Relaxed structures: Pnma PtSi(100) on I4/m Zr5Te4(110)

7 cells of PtSi(100) on 5 of Zr5Te4(110), with [031] along [1-15]; the film is strained by +0.8% and −2.1% in the plane and +0.9% along its normal. The learned potential PET-MAD placed the film on the substrate, for up to three pairs of terminations. DFT then relaxed up to 6 Å on each side of the interface, with the rest of the substrate held and the rest of the film rigid, and the same atoms of each slab alone.

The strained slab of Pnma PtSi(100) alone (70 Pt and 70 Si atoms), relaxed in r2SCAN+rVV10:
140
Lattice="-9.674 -7.6397 0 9.674 -7.6397 0 0 0 26.88" pbc="T T F"
Si 1.455 -13.515 6.87
Si -4.068 -11.334 6.872
Si 2.842 -10.241 6.872
Si -2.692 -8.058 6.87
Si 4.218 -6.966 6.869
Si -1.306 -4.786 6.872
Si 0.076 -1.51 6.872
Pt 3.382 -12.389 7.717
Pt -2.144 -10.203 7.716
Pt 4.767 -9.11 7.715
Pt -7.673 -8.02 7.716
Pt -0.765 -6.933 7.716
Pt 6.145 -5.842 7.717
Pt 0.619 -3.657 7.717
Pt -0.558 -12.706 7.909
Pt 0.826 -9.432 7.908
Pt 7.735 -8.341 7.908
Pt -4.705 -7.25 7.908
Pt 2.204 -6.158 7.908
Pt -3.321 -3.976 7.909
Pt 3.59 -2.885 7.909
Si -0.072 -14.836 8.735
Si 1.309 -11.562 8.735
Si -4.218 -9.379 8.735
Si 2.692 -8.288 8.735
Si -2.838 -6.107 8.735
Si 4.072 -5.015 8.735
Si -1.455 -2.831 8.735
Si -2.248 -12.105 9.533
Si 4.662 -11.014 9.532
Si -0.866 -8.832 9.533
Si 6.044 -7.74 9.534
Si -6.394 -6.648 9.534
Si 0.515 -5.557 9.533
Si 1.898 -2.283 9.532
Pt 2.708 -12.149 10.616
Pt -2.821 -9.967 10.616
Pt 4.089 -8.876 10.616
Pt -8.348 -7.784 10.616
Pt -1.438 -6.693 10.616
Pt 5.472 -5.601 10.616
Pt -0.057 -3.418 10.616
Pt -0.107 -12.923 10.719
Pt -5.636 -10.74 10.72
Pt 1.274 -9.649 10.72
Pt 8.184 -8.557 10.72
Pt -4.253 -7.466 10.719
Pt 2.657 -6.374 10.719
Pt -2.871 -4.192 10.72
Si -0.665 -10.77 11.584
Si 6.246 -9.678 11.584
Si -6.192 -8.587 11.584
Si 0.718 -7.495 11.584
Si 7.628 -6.403 11.584
Si -4.81 -5.312 11.584
Si 2.099 -4.221 11.584
Si 1.46 -13.502 12.446
Si -4.068 -11.319 12.446
Si 2.842 -10.228 12.446
Si -2.686 -8.045 12.446
Si 4.224 -6.954 12.446
Si -1.304 -4.771 12.446
Si 0.078 -1.497 12.446
Pt 3.41 -12.381 13.414
Pt -2.118 -10.198 13.414
Pt 4.792 -9.107 13.414
Pt -7.646 -8.015 13.414
Pt -0.736 -6.924 13.414
Pt 6.174 -5.833 13.414
Pt 0.646 -3.65 13.414
Pt -0.688 -12.701 13.477
Pt 0.694 -9.427 13.477
Pt 7.604 -8.335 13.477
Pt -4.834 -7.244 13.477
Pt 2.076 -6.152 13.477
Pt -3.452 -3.969 13.477
Pt 3.458 -2.878 13.477
Si -0.124 -14.848 14.444
Si 1.258 -11.574 14.444
Si -4.27 -9.391 14.444
Si 2.64 -8.3 14.444
Si -2.888 -6.117 14.444
Si 4.022 -5.025 14.444
Si -1.506 -2.843 14.444
Si -2.163 -12.138 15.317
Si 4.747 -11.047 15.317
Si -0.781 -8.864 15.317
Si 6.129 -7.772 15.317
Si -6.309 -6.681 15.317
Si 0.601 -5.59 15.317
Si 1.983 -2.316 15.317
Pt 2.795 -12.17 16.197
Pt -2.733 -9.988 16.197
Pt 4.177 -8.896 16.197
Pt -8.261 -7.805 16.197
Pt -1.351 -6.713 16.197
Pt 5.559 -5.622 16.197
Pt 0.031 -3.439 16.197
Pt -0.017 -12.94 16.283
Pt -5.545 -10.757 16.283
Pt 1.365 -9.665 16.283
Pt 8.275 -8.574 16.283
Pt -4.163 -7.482 16.283
Pt 2.747 -6.391 16.283
Pt -2.781 -4.208 16.283
Si -0.593 -10.793 17.35
Si 6.317 -9.701 17.35
Si -6.121 -8.61 17.35
Si 0.789 -7.519 17.35
Si 7.699 -6.427 17.35
Si -4.739 -5.336 17.35
Si 2.171 -4.244 17.35
Si 1.434 -13.528 18.173
Si -4.093 -11.346 18.173
Si 2.816 -10.254 18.173
Si -2.711 -8.071 18.173
Si 4.198 -6.98 18.173
Si -1.329 -4.797 18.173
Si 0.053 -1.523 18.173
Pt 3.301 -12.381 19.035
Pt -2.227 -10.198 19.035
Pt 4.683 -9.107 19.035
Pt -7.755 -8.015 19.035
Pt -0.845 -6.924 19.035
Pt 6.065 -5.832 19.035
Pt 0.537 -3.65 19.035
Pt -0.666 -12.703 19.144
Pt 0.716 -9.428 19.144
Pt 7.626 -8.337 19.144
Pt -4.812 -7.246 19.144
Pt 2.098 -6.154 19.144
Pt -3.43 -3.971 19.144
Pt 3.48 -2.88 19.144
Si -0.136 -14.841 19.985
Si 1.246 -11.567 19.985
Si -4.282 -9.384 19.985
Si 2.628 -8.293 19.985
Si -2.9 -6.11 19.985
Si 4.01 -5.019 19.985
Si -1.518 -2.836 19.985
